Relaxed structures: P-3m1 La2O3(0001) on C2/m Zn2V2O7(110)

4 cells of La2O3(0001) on 2 of Zn2V2O7(110), with [1-100] along [1-12]; the film is strained by +2.5% and −4.4% in the plane and +1.6% along its normal. The learned potential PET-MAD placed the film on the substrate, for up to three pairs of terminations. DFT then relaxed up to 6 Å on each side of the interface, with the rest of the substrate held and the rest of the film rigid, and the same atoms of each slab alone.

The interface (24 La, 92 O, 16 V and 16 Zn atoms), relaxed in r2SCAN+rVV10:
148
Lattice="4.1871 5.263 0 -5.7481 5.263 0 0 0 51.2" pbc="T T F"
O -0.397 2.389 6.667
O -1.177 7.652 6.667
O -3.045 5.341 6.799
O 1.923 5.341 6.799
Zn -3.969 3.667 7.308
Zn 0.999 3.667 7.308
V -1.498 1.421 7.522
V -2.279 6.684 7.522
O -2.657 2.457 8.275
O -3.438 7.72 8.275
O -0.551 0.749 8.837
O -1.331 6.012 8.837
O 0.381 3.949 9.161
O -0.4 9.212 9.161
V -5.516 5.051 10.047
V -0.548 5.051 10.047
Zn 1.823 2.77 10.303
Zn 1.043 8.033 10.303
O -4.594 6.228 10.849
O 0.373 6.228 10.849
O -1.905 4.314 10.88
O 3.063 4.314 10.88
O 0.576 3.763 11.708
O -0.205 9.025 11.708
O -1.654 1.865 11.847
O -2.434 7.128 11.847
Zn -3.122 5.306 12.254
Zn 1.846 5.306 12.254
V -0.735 3.072 12.614
V -1.516 8.335 12.614
O -1.654 4.16 13.543
O -2.434 9.423 13.543
O 0.142 2.174 13.829
O -0.638 7.437 13.829
O -3.81 5.451 14.116
O 1.158 5.451 14.116
V -4.728 6.539 15.044
V 0.239 6.539 15.044
Zn -2.341 4.305 15.405
Zn 2.626 4.305 15.405
O 1.938 2.483 15.812
O 1.158 7.746 15.812
O -0.305 0.594 15.968
O -1.086 5.856 15.968
O -3.597 5.299 16.722
O 1.37 5.299 16.722
O -0.873 3.409 16.878
O -1.654 8.672 16.878
Zn -1.561 1.587 17.285
Zn -2.341 6.85 17.285
V -4.922 4.617 17.645
V 0.045 4.617 17.645
O -0.093 0.442 18.574
O -0.873 5.705 18.574
O -4.045 3.719 18.861
O 0.923 3.719 18.861
O -3.029 6.996 19.147
O 1.938 6.996 19.147
V 1.801 2.821 20.076
V 1.02 8.084 20.076
Zn -1.561 5.85 20.436
Zn 3.407 5.85 20.436
O 2.745 4.007 20.806
O -2.136 3.955 20.873
O 0.555 2.079 21.003
O -0.267 7.397 21.003
O -4.927 4.855 21.683
O -2.709 6.747 21.862
O 2.322 6.657 21.905
O 0.205 4.734 22.186
Zn -0.775 3.048 22.343
Zn -1.662 8.43 22.311
V -4.113 6.01 22.598
V 1.56 5.435 22.926
O 0.668 1.765 23.517
O 2.755 4.265 23.457
O -3.435 4.941 23.85
O 1.095 6.227 24.305
O -1.254 3.323 24.375
O -1.468 7.878 24.531
V -2.455 4.279 25.098
Zn 0.032 2.105 25.334
V -2.491 9.007 25.339
O 1.583 3.445 25.637
O 3.896 5.327 25.644
Zn -0.161 6.772 25.593
O -1.771 5.511 26.046
O -3.397 3.348 26.165
O -2.142 8.551 27.171
O -0.261 2.219 27.302
O 0.478 6.133 27.404
La 1.224 3.929 28.048
La -5.287 5.278 27.961
La -2.386 2.564 28.293
La -1.688 6.466 28.371
O -3.206 4.756 28.714
O 2.76 5.595 29.484
O -3.75 7.424 29.57
O -0.611 4.195 29.724
O -0.267 7.762 29.836
La 0.045 2.021 31.205
La -2.895 4.516 31.219
La 0.61 5.873 31.267
La -2.233 8.534 31.261
O -5.055 5.097 31.84
O -2.168 2.421 31.868
O -1.621 6.335 31.916
O 1.353 3.766 32.003
O 0.008 1.927 33.717
O -2.866 4.559 33.717
O 0.664 5.875 33.717
O -2.21 8.506 33.717
La -2.186 2.418 34.389
La 1.345 3.734 34.389
La -5.06 5.05 34.389
La -1.529 6.365 34.389
O -0.752 4.141 35.913
O 2.778 5.457 35.913
O -3.626 6.772 35.913
O -0.096 8.088 35.913
La 0.025 1.903 37.438
La -2.849 4.534 37.438
La 0.681 5.85 37.438
La -2.193 8.482 37.438
O -2.167 2.396 38.11
O 1.363 3.712 38.11
O -5.041 5.028 38.11
O -1.511 6.343 38.11
O 0.042 1.895 39.876
O -2.832 4.527 39.876
O 0.698 5.842 39.876
O -2.176 8.474 39.876
La -2.149 2.384 40.564
La 1.382 3.7 40.564
La -5.023 5.016 40.564
La -1.492 6.332 40.564
O -0.686 4.068 42.083
O 2.844 5.384 42.083
O -3.56 6.7 42.083
O -0.03 8.015 42.083
La 0.181 1.73 43.656
La -2.693 4.362 43.656
La 0.838 5.678 43.656
La -2.036 8.309 43.656
O -2.01 2.224 44.298
O 1.521 3.54 44.298
O -4.884 4.855 44.298
O -1.353 6.171 44.298

The strained slab of P-3m1 La2O3(0001) alone (24 La and 36 O atoms), relaxed in r2SCAN+rVV10:
60
Lattice="4.1871 5.263 0 -5.7481 5.263 0 0 0 30.24" pbc="T T F"
O 0.013 1.92 6.784
O -2.862 4.55 6.766
O 0.67 5.869 6.772
O -2.207 8.497 6.776
La -2.172 2.408 7.404
La 1.36 3.725 7.405
La -5.044 5.033 7.405
La -1.515 6.349 7.403
O -0.677 4.053 8.944
O 2.855 5.351 8.95
O -0.018 7.994 8.945
O -3.544 6.661 8.953
La 0.13 1.78 10.467
La -2.744 4.417 10.467
La 0.787 5.73 10.467
La -2.087 8.361 10.467
O -2.056 2.269 11.138
O 1.471 3.583 11.138
O -4.933 4.9 11.142
O -1.399 6.217 11.143
O 0.155 1.764 12.928
O -2.719 4.395 12.928
O 0.811 5.711 12.928
O -2.063 8.343 12.928
La -2.039 2.255 13.6
La 1.492 3.571 13.6
La -4.913 4.886 13.6
La -1.382 6.202 13.6
O -0.605 3.977 15.124
O 2.925 5.293 15.124
O -3.479 6.609 15.124
O 0.051 7.925 15.124
La 0.172 1.739 16.65
La -2.702 4.371 16.65
La 0.828 5.687 16.65
La -2.046 8.318 16.65
O -2.021 2.233 17.321
O 1.51 3.548 17.321
O -4.894 4.864 17.321
O -1.364 6.18 17.321
O 0.189 1.732 19.088
O -2.685 4.363 19.088
O 0.845 5.679 19.088
O -2.029 8.31 19.088
La -2.002 2.221 19.775
La 1.529 3.537 19.775
La -4.876 4.852 19.775
La -1.345 6.168 19.775
O -0.539 3.905 21.294
O 2.991 5.22 21.294
O -3.413 6.536 21.294
O 0.117 7.852 21.294
La 0.328 1.567 22.867
La -2.546 4.199 22.867
La 0.985 5.514 22.867
La -1.889 8.146 22.867
O -1.863 2.06 23.509
O 1.668 3.376 23.509
O -4.737 4.692 23.509
O -1.206 6.008 23.509
